Relaxed structures from a DFT study of Y on Ni's site at the 1/2⟨110⟩ edge dislocation in Ni (Fm-3m)

They can include metastable forms and reference structures, such as a clean host or a free molecule. Learned potentials proposed many of the starting structures, and made any amorphous part.

The defect in the dipole's cell (Ni743Y, net moment 475.4 μB), relaxed in RPBE with the first 506 atoms held:
744
Lattice="39.1815 0 0 0.065 24.6281 2.177 0 0 8.7077" pbc="T T T"
Ni 5.108 1.244 0.644
Ni 7.734 1.296 0.631
Ni 10.379 1.299 0.629
Ni 13.014 1.258 0.639
Ni 28.683 6.847 0.636
Ni 23.668 6.92 0.636
Ni 26.174 6.865 0.636
Ni 31.193 6.863 0.636
Ni 33.701 6.915 0.635
Ni 21.172 7.009 0.636
Ni 36.202 7.001 0.634
Ni 18.698 7.128 0.649
Ni 38.684 7.111 0.64
Ni 36.464 0.9 0.699
Ni 39.068 1.021 0.682
Ni 2.495 1.144 0.663
Ni 15.633 1.165 0.658
Ni 1.95 7.242 0.672
Ni 16.267 7.271 0.694
Ni 4.35 7.377 0.751
Ni 13.881 7.39 0.792
Ni 6.726 7.414 0.866
Ni 9.112 7.386 0.933
Ni 11.504 7.396 0.901
Ni 17.029 3.124 1.344
Ni 3.725 3.226 1.322
Ni 14.4 3.247 1.309
Ni 6.372 3.305 1.284
Ni 9.052 3.316 1.261
Ni 11.738 3.307 1.273
Ni 32.53 2.794 1.404
Ni 35.106 2.874 1.392
Ni 19.637 2.994 1.37
Ni 37.691 2.981 1.375
Ni 1.107 3.103 1.352
Ni 24.971 8.947 1.364
Ni 27.45 8.913 1.356
Ni 29.931 8.911 1.356
Ni 32.411 8.943 1.363
Ni 22.498 9.021 1.375
Ni 34.887 9.013 1.372
Ni 20.04 9.131 1.393
Ni 37.35 9.117 1.386
Ni 0.614 9.246 1.412
Ni 17.6 9.268 1.424
Ni 3.046 9.382 1.454
Ni 15.171 9.404 1.471
Ni 5.475 9.473 1.51
Ni 12.743 9.474 1.529
Ni 37.196 15.342 1.452
Ni 0.458 15.472 1.48
Ni 2.919 15.581 1.495
Ni 15.308 15.595 1.495
Ni 5.393 15.655 1.505
Ni 7.874 15.692 1.512
Ni 10.355 15.694 1.513
Ni 12.835 15.663 1.506
Ni 7.901 9.487 1.557
Ni 10.321 9.48 1.565
Ni 7.706 5.32 1.839
Ni 10.4 5.315 1.826
Ni 4.979 5.29 1.928
Ni 13.115 5.297 1.888
Ni 18.449 5.08 2.047
Ni 2.304 5.186 2.016
Ni 15.824 5.208 1.991
Ni 26.131 4.813 2.101
Ni 28.675 4.793 2.104
Ni 31.219 4.811 2.102
Ni 23.583 4.872 2.093
Ni 33.765 4.868 2.095
Ni 21.026 4.964 2.076
Ni 36.318 4.956 2.081
Ni 38.884 5.065 2.058
Ni 33.618 11.035 2.101
Ni 36.073 11.129 2.122
Ni 38.519 11.255 2.146
Ni 6.521 23.87 2.143
Ni 9.123 23.899 2.14
Ni 11.729 23.88 2.143
Ni 18.88 11.273 2.152
Ni 1.777 11.389 2.175
Ni 16.441 11.41 2.183
Ni 4.22 11.498 2.208
Ni 13.998 11.509 2.219
Ni 6.668 11.551 2.242
Ni 35.863 17.345 2.189
Ni 38.304 17.478 2.225
Ni 1.602 17.592 2.234
Ni 4.101 17.68 2.233
Ni 6.608 17.737 2.232
Ni 11.627 17.743 2.233
Ni 14.134 17.693 2.233
Ni 9.118 17.758 2.233
Ni 35.293 23.446 2.207
Ni 37.903 23.568 2.189
Ni 1.325 23.69 2.171
Ni 16.931 23.709 2.169
Ni 3.924 23.797 2.155
Ni 14.329 23.814 2.152
Ni 9.111 11.559 2.261
Ni 11.552 11.55 2.251
Ni 1.19 1.083 2.85
Ni 16.941 1.103 2.846
Ni 3.801 1.199 2.83
Ni 14.324 1.217 2.825
Ni 6.419 1.277 2.813
Ni 9.055 1.302 2.806
Ni 11.7 1.285 2.81
Ni 29.938 6.85 2.813
Ni 24.92 6.888 2.813
Ni 27.428 6.852 2.813
Ni 32.447 6.885 2.813
Ni 22.418 6.961 2.812
Ni 34.953 6.954 2.812
Ni 19.931 7.065 2.817
Ni 37.446 7.053 2.812
Ni 0.732 7.174 2.829
Ni 17.476 7.196 2.843
Ni 34.812 13.142 2.85
Ni 35.164 0.845 2.885
Ni 37.765 0.959 2.868
Ni 3.156 7.313 2.882
Ni 15.07 7.342 2.914
Ni 37.253 13.266 2.881
Ni 0.512 13.399 2.909
Ni 17.709 13.417 2.911
Ni 2.961 13.516 2.931
Ni 15.26 13.531 2.935
Ni 5.305 19.762 2.947
Ni 7.85 19.805 2.942
Ni 10.393 19.809 2.942
Ni 12.938 19.773 2.947
Ni 5.539 7.412 2.986
Ni 12.693 7.405 3.028
Ni 5.42 13.593 2.951
Ni 7.882 13.627 2.967
Ni 10.342 13.628 2.97
Ni 12.802 13.6 2.956
Ni 36.792 19.465 3.01
Ni 0.195 19.583 2.977
Ni 2.755 19.685 2.958
Ni 15.489 19.701 2.958
Ni 7.917 7.398 3.088
Ni 10.31 7.385 3.107
Ni 7.709 3.316 3.446
Ni 10.396 3.313 3.439
Ni 38.988 3.041 3.541
Ni 18.335 3.058 3.535
Ni 2.413 3.166 3.515
Ni 15.718 3.189 3.505
Ni 5.044 3.275 3.48
Ni 13.074 3.287 3.467
Ni 26.21 8.926 3.536
Ni 28.69 8.908 3.532
Ni 31.171 8.923 3.536
Ni 23.733 8.979 3.546
Ni 33.65 8.973 3.544
Ni 33.817 2.83 3.576
Ni 36.397 2.925 3.561
Ni 21.267 9.072 3.56
Ni 36.121 9.061 3.555
Ni 18.818 9.197 3.583
Ni 38.576 9.179 3.574
Ni 1.832 9.315 3.608
Ni 16.385 9.34 3.623
Ni 35.98 15.273 3.609
Ni 38.416 15.409 3.645
Ni 3.975 21.765 3.647
Ni 6.55 21.832 3.638
Ni 11.697 21.841 3.638
Ni 14.274 21.78 3.647
Ni 9.123 21.859 3.636
Ni 4.26 9.437 3.658
Ni 13.957 9.45 3.677
Ni 6.689 9.487 3.714
Ni 9.111 9.482 3.743
Ni 11.531 9.481 3.729
Ni 1.686 15.53 3.666
Ni 16.54 15.546 3.665
Ni 4.155 15.623 3.677
Ni 14.072 15.634 3.678
Ni 6.633 15.678 3.686
Ni 9.115 15.697 3.69
Ni 11.595 15.683 3.687
Ni 37.983 21.548 3.684
Ni 1.394 21.666 3.663
Ni 9.055 5.318 4.001
Ni 11.751 5.312 4.023
Ni 6.346 5.315 4.052
Ni 14.48 5.262 4.12
Ni 19.742 5.019 4.241
Ni 37.598 5.008 4.248
Ni 0.997 5.125 4.218
Ni 17.145 5.144 4.201
Ni 3.63 5.245 4.156
Ni 24.858 4.838 4.275
Ni 27.404 4.798 4.28
Ni 29.947 4.797 4.28
Ni 32.491 4.835 4.277
Ni 22.306 4.915 4.263
Ni 35.04 4.909 4.266
Ni 32.387 11.005 4.269
Ni 34.847 11.077 4.288
Ni 37.297 11.19 4.31
Ni 0.557 11.322 4.337
Ni 17.661 11.343 4.344
Ni 2.625 23.747 4.339
Ni 5.222 23.839 4.325
Ni 15.63 23.765 4.337
Ni 7.821 23.89 4.318
Ni 10.426 23.895 4.318
Ni 13.029 23.852 4.323
Ni 2.998 11.449 4.368
Ni 5.444 11.532 4.402
Ni 12.774 11.536 4.413
Ni 15.22 11.467 4.377
Ni 7.89 11.559 4.431
Ni 10.331 11.557 4.436
Ni 37.078 17.414 4.389
Ni 0.359 17.538 4.409
Ni 2.849 17.64 4.411
Ni 5.354 17.713 4.409
Ni 12.881 17.723 4.41
Ni 15.385 17.654 4.41
Ni 7.863 17.752 4.409
Ni 10.373 17.755 4.41
Ni 36.598 23.506 4.375
Ni 39.206 23.63 4.357
Ni 39.068 1.021 5.036
Ni 2.495 1.144 5.017
Ni 5.109 1.244 4.998
Ni 15.633 1.165 5.012
Ni 7.734 1.296 4.985
Ni 10.379 1.299 4.983
Ni 13.014 1.258 4.993
Ni 28.683 6.847 4.99
Ni 23.668 6.92 4.989
Ni 26.174 6.865 4.99
Ni 31.193 6.863 4.99
Ni 33.701 6.915 4.989
Ni 21.172 7.009 4.99
Ni 36.202 7.001 4.988
Ni 18.698 7.128 5.003
Ni 38.684 7.111 4.994
Ni 1.95 7.242 5.026
Ni 16.267 7.271 5.048
Ni 36.033 13.2 5.043
Ni 36.464 0.9 5.053
Ni 4.35 7.376 5.105
Ni 13.881 7.39 5.146
Ni 38.473 13.333 5.073
Ni 1.735 13.461 5.097
Ni 16.486 13.479 5.1
Ni 4.189 13.56 5.118
Ni 6.651 13.615 5.137
Ni 9.112 13.63 5.148
Ni 11.572 13.618 5.142
Ni 14.032 13.571 5.123
Ni 1.477 19.636 5.143
Ni 4.031 19.727 5.128
Ni 14.212 19.741 5.128
Ni 6.578 19.788 5.12
Ni 9.122 19.812 5.119
Ni 11.665 19.796 5.121
Ni 6.726 7.414 5.22
Ni 38.089 19.525 5.168
Ni 9.112 7.386 5.287
Ni 11.504 7.395 5.255
Ni 6.372 3.305 5.638
Ni 9.051 3.316 5.615
Ni 11.738 3.307 5.626
Ni 35.106 2.874 5.746
Ni 19.637 2.994 5.724
Ni 37.691 2.981 5.728
Ni 1.107 3.103 5.706
Ni 17.029 3.124 5.698
Ni 3.725 3.226 5.675
Ni 14.4 3.247 5.663
Ni 24.971 8.947 5.717
Ni 27.45 8.913 5.71
Ni 29.931 8.911 5.71
Ni 32.411 8.943 5.716
Ni 22.498 9.021 5.729
Ni 34.887 9.013 5.726
Ni 20.04 9.131 5.746
Ni 37.35 9.117 5.739
Ni 32.53 2.794 5.758
Ni 0.614 9.246 5.765
Ni 17.6 9.268 5.778
Ni 3.046 9.382 5.808
Ni 15.171 9.404 5.825
Ni 37.196 15.342 5.806
Ni 0.458 15.472 5.834
Ni 2.919 15.581 5.849
Ni 15.308 15.595 5.849
Ni 0.1 21.609 5.85
Ni 2.686 21.719 5.832
Ni 15.564 21.736 5.831
Ni 5.263 21.803 5.819
Ni 12.985 21.815 5.818
Ni 7.837 21.851 5.813
Ni 10.41 21.855 5.814
Ni 5.475 9.473 5.864
Ni 7.901 9.487 5.911
Ni 10.321 9.48 5.919
Ni 12.743 9.474 5.883
Ni 5.393 15.655 5.858
Ni 7.874 15.692 5.866
Ni 10.355 15.694 5.867
Ni 12.835 15.663 5.86
Ni 36.681 21.485 5.874
Ni 7.706 5.32 6.193
Ni 10.4 5.315 6.18
Ni 13.115 5.297 6.241
Ni 15.824 5.208 6.345
Ni 4.98 5.29 6.282
Ni 23.583 4.872 6.447
Ni 33.765 4.868 6.449
Ni 21.026 4.964 6.43
Ni 36.318 4.956 6.435
Ni 18.449 5.08 6.401
Ni 38.884 5.065 6.412
Ni 2.304 5.186 6.37
Ni 26.131 4.813 6.455
Ni 28.675 4.793 6.458
Ni 31.219 4.811 6.456
Ni 33.618 11.035 6.455
Ni 36.073 11.129 6.476
Ni 18.88 11.273 6.506
Ni 38.519 11.255 6.5
Ni 1.777 11.389 6.529
Ni 16.441 11.41 6.537
Ni 35.863 17.345 6.543
Ni 37.903 23.568 6.542
Ni 1.325 23.69 6.525
Ni 16.931 23.709 6.523
Ni 3.924 23.797 6.508
Ni 14.329 23.814 6.506
Ni 6.521 23.87 6.497
Ni 9.123 23.899 6.494
Ni 11.729 23.88 6.496
Ni 4.22 11.498 6.562
Ni 13.998 11.509 6.572
Ni 6.668 11.551 6.596
Ni 9.111 11.559 6.614
Ni 11.552 11.55 6.605
Ni 38.304 17.478 6.579
Ni 1.602 17.592 6.588
Ni 4.101 17.68 6.587
Ni 6.608 17.737 6.586
Ni 11.627 17.743 6.587
Ni 14.134 17.693 6.587
Ni 9.118 17.758 6.587
Ni 35.293 23.446 6.561
Ni 35.164 0.845 7.239
Ni 37.765 0.959 7.222
Ni 1.19 1.083 7.204
Ni 16.941 1.103 7.2
Ni 3.801 1.199 7.184
Ni 14.324 1.217 7.179
Ni 6.419 1.277 7.167
Ni 9.056 1.302 7.16
Ni 11.699 1.285 7.164
Ni 29.938 6.85 7.167
Ni 24.92 6.888 7.167
Ni 27.428 6.852 7.167
Ni 32.447 6.885 7.167
Ni 22.418 6.961 7.166
Ni 34.953 6.954 7.166
Ni 19.931 7.065 7.171
Ni 37.446 7.053 7.167
Ni 0.732 7.174 7.183
Ni 17.476 7.196 7.197
Ni 3.156 7.313 7.236
Ni 34.812 13.142 7.204
Ni 37.253 13.266 7.235
Ni 15.07 7.342 7.268
Ni 5.539 7.412 7.34
Ni 0.512 13.399 7.263
Ni 17.709 13.417 7.265
Ni 2.961 13.516 7.285
Ni 15.26 13.531 7.289
Ni 5.42 13.593 7.305
Ni 7.882 13.627 7.321
Ni 10.342 13.628 7.324
Ni 12.802 13.6 7.31
Ni 0.195 19.583 7.331
Ni 2.755 19.685 7.312
Ni 15.489 19.701 7.312
Ni 5.305 19.762 7.3
Ni 7.85 19.805 7.296
Ni 10.393 19.809 7.296
Ni 12.938 19.773 7.301
Ni 7.917 7.398 7.442
Ni 12.694 7.405 7.382
Ni 36.792 19.465 7.364
Ni 10.31 7.385 7.461
Ni 5.044 3.275 7.834
Ni 7.709 3.316 7.8
Ni 10.396 3.314 7.793
Ni 13.074 3.287 7.821
Ni 33.817 2.83 7.93
Ni 36.397 2.925 7.915
Ni 38.988 3.041 7.895
Ni 18.335 3.058 7.889
Ni 2.413 3.167 7.869
Ni 15.718 3.19 7.859
Ni 26.21 8.926 7.89
Ni 28.69 8.908 7.886
Ni 31.171 8.923 7.89
Ni 23.733 8.979 7.9
Ni 33.65 8.973 7.898
Ni 21.267 9.072 7.914
Ni 36.121 9.061 7.909
Ni 18.818 9.197 7.937
Ni 38.576 9.179 7.928
Ni 1.832 9.315 7.962
Ni 16.385 9.34 7.977
Ni 4.26 9.437 8.012
Ni 13.957 9.45 8.031
Ni 35.98 15.273 7.963
Ni 38.416 15.409 7.999
Ni 1.686 15.53 8.02
Ni 16.54 15.546 8.019
Ni 4.155 15.623 8.031
Ni 14.072 15.634 8.032
Ni 6.633 15.678 8.04
Ni 9.115 15.697 8.045
Ni 11.595 15.683 8.042
Ni 37.984 21.548 8.038
Ni 1.394 21.666 8.017
Ni 3.975 21.765 8.001
Ni 6.55 21.832 7.992
Ni 11.697 21.841 7.992
Ni 14.274 21.78 8.001
Ni 9.123 21.859 7.99
Ni 6.689 9.487 8.068
Ni 9.111 9.482 8.098
Ni 11.531 9.481 8.083
Ni 6.346 5.315 8.406
Ni 9.054 5.318 8.355
Ni 11.751 5.312 8.377
Ni 3.63 5.245 8.51
Ni 14.48 5.262 8.474
Ni 24.858 4.838 8.629
Ni 27.404 4.798 8.634
Ni 29.947 4.797 8.635
Ni 32.491 4.835 8.631
Ni 22.306 4.915 8.617
Ni 35.04 4.909 8.62
Ni 19.742 5.019 8.595
Ni 37.598 5.008 8.602
Ni 0.997 5.125 8.572
Ni 17.145 5.144 8.556
Ni 32.387 11.005 8.623
Ni 34.847 11.077 8.642
Ni 37.297 11.19 8.664
Ni 0.557 11.322 8.691
Ni 17.661 11.343 8.698
Ni 2.998 11.449 8.722
Ni 15.22 11.467 8.731
Ni 37.078 17.414 8.743
Ni 36.598 23.506 8.729
Ni 39.206 23.63 8.711
Ni 2.625 23.747 8.694
Ni 5.222 23.839 8.679
Ni 15.63 23.765 8.691
Ni 7.821 23.89 8.672
Ni 10.426 23.895 8.672
Ni 13.029 23.852 8.677
Ni 5.444 11.532 8.757
Ni 12.774 11.536 8.767
Ni 7.89 11.559 8.785
Ni 10.331 11.557 8.79
Ni 0.359 17.538 8.763
Ni 2.85 17.64 8.765
Ni 5.354 17.713 8.763
Ni 12.881 17.723 8.764
Ni 15.385 17.654 8.764
Ni 7.863 17.752 8.763
Ni 10.373 17.755 8.764
Ni 36.033 13.2 9.397
Ni 38.473 13.333 9.427
Ni 1.735 13.461 9.452
Ni 16.486 13.479 9.454
Ni 4.189 13.56 9.472
Ni 6.651 13.615 9.491
Ni 9.112 13.63 9.502
Ni 11.572 13.618 9.496
Ni 14.032 13.571 9.477
Ni 38.089 19.525 9.522
Ni 1.477 19.636 9.497
Ni 4.031 19.727 9.482
Ni 14.212 19.741 9.482
Ni 6.578 19.788 9.475
Ni 9.121 19.812 9.473
Ni 11.665 19.796 9.475
Ni 36.681 21.485 10.228
Ni 0.1 21.609 10.204
Ni 2.686 21.719 10.186
Ni 15.564 21.736 10.185
Ni 5.263 21.803 10.173
Ni 12.985 21.815 10.173
Ni 7.837 21.851 10.168
Ni 10.41 21.855 10.168
Ni 26.062 0.728 0.701
Ni 28.669 0.71 0.709
Ni 31.268 0.731 0.716
Ni 23.458 0.815 0.694
Ni 33.869 0.801 0.714
Ni 20.854 0.919 0.687
Ni 18.244 1.043 0.677
Ni 24.809 2.799 1.392
Ni 27.382 2.752 1.399
Ni 29.956 2.755 1.403
Ni 22.227 2.888 1.383
Ni 25.058 15.08 1.369
Ni 32.341 15.123 1.361
Ni 22.636 15.215 1.419
Ni 34.766 15.21 1.411
Ni 20.213 15.362 1.457
Ni 17.769 15.488 1.48
Ni 26.355 17.017 1.965
Ni 28.697 17.217 1.964
Ni 31.087 17.178 2.02
Ni 23.77 11.032 2.108
Ni 26.233 10.974 2.09
Ni 28.699 10.96 2.079
Ni 31.159 10.982 2.085
Ni 21.319 11.139 2.126
Ni 23.973 17.223 2.133
Ni 33.463 17.221 2.119
Ni 21.559 17.369 2.2
Ni 19.106 17.493 2.222
Ni 16.629 17.604 2.23
Ni 27.41 23.305 2.206
Ni 30.057 23.303 2.214
Ni 24.767 23.368 2.187
Ni 32.691 23.36 2.223
Ni 22.141 23.47 2.185
Ni 19.526 23.594 2.183
Ni 25.031 13.043 2.828
Ni 27.483 13.011 2.801
Ni 29.925 13.031 2.796
Ni 32.369 13.063 2.819
Ni 27.361 0.709 2.879
Ni 29.986 0.733 2.901
Ni 24.764 0.763 2.872
Ni 32.575 0.767 2.896
Ni 22.144 0.877 2.876
Ni 19.545 0.984 2.863
Ni 22.582 13.142 2.856
Ni 20.148 13.284 2.886
Ni 23.103 19.373 3.009
Ni 20.548 19.486 2.984
Ni 18.019 19.601 2.968
Ni 34.184 19.352 3.065
Y 26 19.295 3.177
Ni 28.883 19.287 3.216
Ni 31.531 19.286 3.152
Ni 26.289 15.058 3.525
Ni 28.709 15.092 3.486
Ni 31.128 15.104 3.514
Ni 28.667 2.746 3.579
Ni 23.521 2.838 3.566
Ni 26.096 2.768 3.573
Ni 31.245 2.775 3.583
Ni 20.932 2.943 3.555
Ni 23.846 15.128 3.566
Ni 33.553 15.157 3.563
Ni 21.429 15.295 3.617
Ni 18.993 15.427 3.647
Ni 32.774 21.334 3.743
Ni 24.542 21.429 3.735
Ni 35.385 21.428 3.711
Ni 21.998 21.462 3.69
Ni 19.419 21.577 3.678
Ni 16.845 21.688 3.662
Ni 30.144 21.303 3.757
Ni 27.558 21.378 3.805
Ni 27.536 17.148 4.179
Ni 29.907 17.183 4.154
Ni 32.277 17.182 4.247
Ni 25.002 10.998 4.277
Ni 27.466 10.965 4.261
Ni 29.927 10.97 4.258
Ni 22.543 11.082 4.294
Ni 20.099 11.207 4.316
Ni 25.109 17.044 4.305
Ni 22.766 17.311 4.345
Ni 34.658 17.278 4.337
Ni 20.334 17.432 4.391
Ni 17.87 17.552 4.405
Ni 26.083 23.307 4.365
Ni 31.395 23.339 4.404
Ni 28.802 23.357 4.417
Ni 33.997 23.402 4.393
Ni 20.818 23.54 4.366
Ni 23.402 23.462 4.388
Ni 18.224 23.655 4.354
Ni 26.063 0.724 5.046
Ni 23.465 0.8 5.045
Ni 20.849 0.923 5.047
Ni 18.242 1.044 5.033
Ni 26.258 13.024 4.993
Ni 28.702 13.029 4.972
Ni 31.146 13.042 4.982
Ni 23.806 13.086 5.022
Ni 33.591 13.096 5.011
Ni 21.368 13.218 5.048
Ni 28.659 0.694 5.06
Ni 31.279 0.74 5.078
Ni 33.872 0.802 5.07
Ni 18.93 13.352 5.076
Ni 16.751 19.653 5.139
Ni 21.846 19.432 5.174
Ni 35.497 19.405 5.209
Ni 19.293 19.545 5.154
Ni 24.402 19.269 5.331
Ni 32.849 19.309 5.289
Ni 30.178 19.278 5.364
Ni 27.574 19.272 5.493
Ni 24.81 2.796 5.745
Ni 22.231 2.882 5.736
Ni 27.492 15.091 5.687
Ni 29.916 15.097 5.673
Ni 32.34 15.121 5.715
Ni 27.381 2.749 5.752
Ni 29.951 2.749 5.756
Ni 25.071 15.073 5.753
Ni 22.645 15.221 5.771
Ni 34.766 15.21 5.765
Ni 20.214 15.361 5.811
Ni 17.77 15.488 5.834
Ni 26.013 21.223 5.845
Ni 18.134 21.632 5.847
Ni 31.457 21.309 5.935
Ni 23.307 21.395 5.885
Ni 34.079 21.373 5.903
Ni 20.713 21.519 5.864
Ni 28.828 21.305 5.954
Ni 26.332 17.201 6.347
Ni 28.722 17.18 6.323
Ni 26.233 10.978 6.446
Ni 28.696 10.966 6.433
Ni 31.159 10.981 6.438
Ni 31.094 17.176 6.374
Ni 23.771 11.035 6.463
Ni 21.32 11.143 6.481
Ni 23.952 17.195 6.507
Ni 33.466 17.218 6.473
Ni 24.769 23.339 6.524
Ni 27.404 23.276 6.531
Ni 19.522 23.597 6.539
Ni 21.553 17.368 6.551
Ni 19.106 17.494 6.577
Ni 16.629 17.605 6.585
Ni 30.088 23.325 6.593
Ni 32.696 23.364 6.579
Ni 22.125 23.476 6.554
Ni 29.926 13.029 7.148
Ni 27.363 0.707 7.236
Ni 29.963 0.706 7.242
Ni 24.763 0.762 7.226
Ni 22.161 0.858 7.22
Ni 19.549 0.981 7.217
Ni 27.48 13.028 7.155
Ni 25.031 13.05 7.19
Ni 32.369 13.063 7.173
Ni 22.587 13.152 7.212
Ni 20.149 13.284 7.239
Ni 32.572 0.764 7.251
Ni 20.568 19.489 7.341
Ni 18.025 19.601 7.323
Ni 23.113 19.356 7.383
Ni 34.177 19.351 7.42
Ni 25.973 19.282 7.508
Ni 31.505 19.288 7.516
Ni 28.893 19.273 7.564
Ni 28.713 15.089 7.846
Ni 28.667 2.744 7.931
Ni 23.521 2.837 7.918
Ni 26.096 2.768 7.927
Ni 31.239 2.767 7.933
Ni 20.935 2.938 7.906
Ni 26.286 15.1 7.881
Ni 31.129 15.104 7.867
Ni 23.854 15.153 7.938
Ni 33.553 15.157 7.918
Ni 21.43 15.294 7.97
Ni 18.994 15.427 8.001
Ni 24.665 21.318 8.019
Ni 27.401 21.252 8.044
Ni 19.425 21.576 8.033
Ni 16.847 21.687 8.016
Ni 30.127 21.301 8.133
Ni 32.769 21.333 8.097
Ni 35.383 21.428 8.065
Ni 22.02 21.457 8.054
Ni 27.527 17.169 8.478
Ni 29.906 17.18 8.518
Ni 25.001 10.998 8.63
Ni 27.466 10.965 8.612
Ni 29.929 10.967 8.61
Ni 22.543 11.082 8.646
Ni 25.154 17.183 8.605
Ni 32.278 17.183 8.6
Ni 20.099 11.206 8.669
Ni 22.766 17.296 8.712
Ni 34.658 17.278 8.691
Ni 20.337 17.434 8.745
Ni 26.09 23.338 8.687
Ni 28.724 23.284 8.737
Ni 23.46 23.403 8.715
Ni 33.996 23.402 8.748
Ni 20.829 23.533 8.721
Ni 18.225 23.655 8.708
Ni 17.871 17.552 8.759
Ni 31.387 23.334 8.762
Ni 26.256 13.023 9.341
Ni 28.71 13.012 9.322
Ni 31.148 13.043 9.336
Ni 23.803 13.084 9.375
Ni 33.592 13.097 9.366
Ni 21.365 13.214 9.401
Ni 18.929 13.352 9.43
Ni 24.431 19.309 9.501
Ni 21.854 19.429 9.534
Ni 19.294 19.545 9.505
Ni 16.751 19.652 9.492
Ni 27.486 19.27 9.608
Ni 32.847 19.309 9.64
Ni 35.497 19.404 9.562
Ni 30.155 19.28 9.73
Ni 27.521 15.037 10.022
Ni 29.921 15.104 10.029
Ni 26.024 21.348 10.145
Ni 23.359 21.385 10.227
Ni 20.72 21.515 10.217
Ni 18.135 21.631 10.2
Ni 28.73 21.267 10.289
Ni 31.451 21.303 10.287
Ni 34.078 21.373 10.256
